Relaxed surfaces of Ag8BrCl (P4/nmm)

Miller indices refer to the conventional cell with roughly a = 4.1 Å, c = 24.5 Å. A slab's termination, or an adsorbate's site, needn't be the most stable one. Unless it was free, the lattice is the bulk crystal's, which may come from another functional.

A (001) slab (16 Ag, 2 Br and 2 Cl atoms), relaxed in r2SCAN+rVV10 with the first 11 atoms held:
20
Lattice="4.0354 0 0 0 4.0354 0 0 0 36.0341" pbc="T T F"
Ag 0 0 13.284
Ag 2.018 2.018 13.284
Ag 2.018 0 15.339
Ag 0 2.018 15.349
Ag 0 0 17.403
Ag 2.018 2.018 17.403
Ag 2.018 0 19.47
Ag 0 2.018 19.481
Ag 0 0 21.533
Ag 2.018 2.018 21.533
Br 0 2.018 23.488
Br 2.018 0 7.217
Ag 0 0 9.151
Ag 2.018 2.018 9.151
Ag 2.018 0 11.207
Ag 0 2.018 11.216
Cl 2.018 0 26.031
Ag 0 2.018 26.267
Ag 2.018 0 28.634
Cl 0 2.018 28.893

A (001) slab (64 Ag, 8 Br and 8 Cl atoms), relaxed in r2SCAN+rVV10 with the first 44 atoms held:
80
Lattice="5.7069 0 0 0 11.4139 0 0 0 36.0341" pbc="T T F"
Ag 0 0 13.284
Ag 2.853 0 13.284
Ag 0 2.853 13.284
Ag 2.853 2.853 13.284
Ag 0 5.707 13.284
Ag 2.853 5.707 13.284
Ag 0 8.56 13.284
Ag 2.853 8.56 13.284
Ag 1.427 1.427 15.349
Ag 4.28 1.427 15.339
Ag 1.427 4.28 15.339
Ag 4.28 4.28 15.349
Ag 1.427 7.134 15.349
Ag 4.28 7.134 15.339
Ag 1.427 9.987 15.339
Ag 4.28 9.987 15.349
Ag 0 0 17.403
Ag 2.853 0 17.403
Ag 0 2.853 17.403
Ag 2.853 2.853 17.403
Ag 0 5.707 17.403
Ag 2.853 5.707 17.403
Ag 0 8.56 17.403
Ag 2.853 8.56 17.403
Ag 1.427 1.427 19.481
Ag 4.28 1.427 19.47
Ag 1.427 4.28 19.47
Ag 4.28 4.28 19.481
Ag 1.427 7.134 19.481
Ag 4.28 7.134 19.47
Ag 1.427 9.987 19.47
Ag 4.28 9.987 19.481
Ag 0 0 21.533
Ag 2.853 0 21.533
Ag 0 2.853 21.533
Ag 2.853 2.853 21.533
Ag 0 5.707 21.533
Ag 2.853 5.707 21.533
Ag 0 8.56 21.533
Ag 2.853 8.56 21.533
Br 1.427 1.427 23.488
Br 4.28 4.28 23.488
Br 1.427 7.134 23.488
Br 4.28 9.987 23.488
Br 4.281 1.427 7.213
Br 1.426 4.279 7.213
Br 4.28 7.133 7.213
Br 1.427 9.988 7.213
Ag 0 0 9.148
Ag 2.854 0 9.148
Ag 0 2.853 9.148
Ag 2.854 2.853 9.148
Ag 0 5.707 9.148
Ag 2.853 5.707 9.148
Ag 0 8.56 9.147
Ag 2.853 8.56 9.148
Ag 1.427 1.427 11.216
Ag 4.28 1.427 11.205
Ag 1.427 4.28 11.205
Ag 4.28 4.28 11.216
Ag 1.427 7.134 11.216
Ag 4.28 7.134 11.205
Ag 1.427 9.987 11.205
Ag 4.28 9.987 11.216
Cl 1.22 4.48 25.909
Cl 1.454 9.881 25.93
Cl 4.579 1.222 25.967
Cl 4.344 7.337 26.111
Ag 2.435 2.369 26.27
Ag 4.226 4.725 26.278
Ag 4.223 10.021 26.308
Ag 1.638 7.214 26.368
Ag 1.227 0.083 27.695
Ag 5.408 8.547 28.538
Ag 4.022 1.541 28.692
Cl 3.957 4.086 28.723
Ag 1.031 4.332 28.682
Cl 1.414 6.87 28.94
Cl 3.872 10.398 28.978
Cl 1.112 1.816 29.348
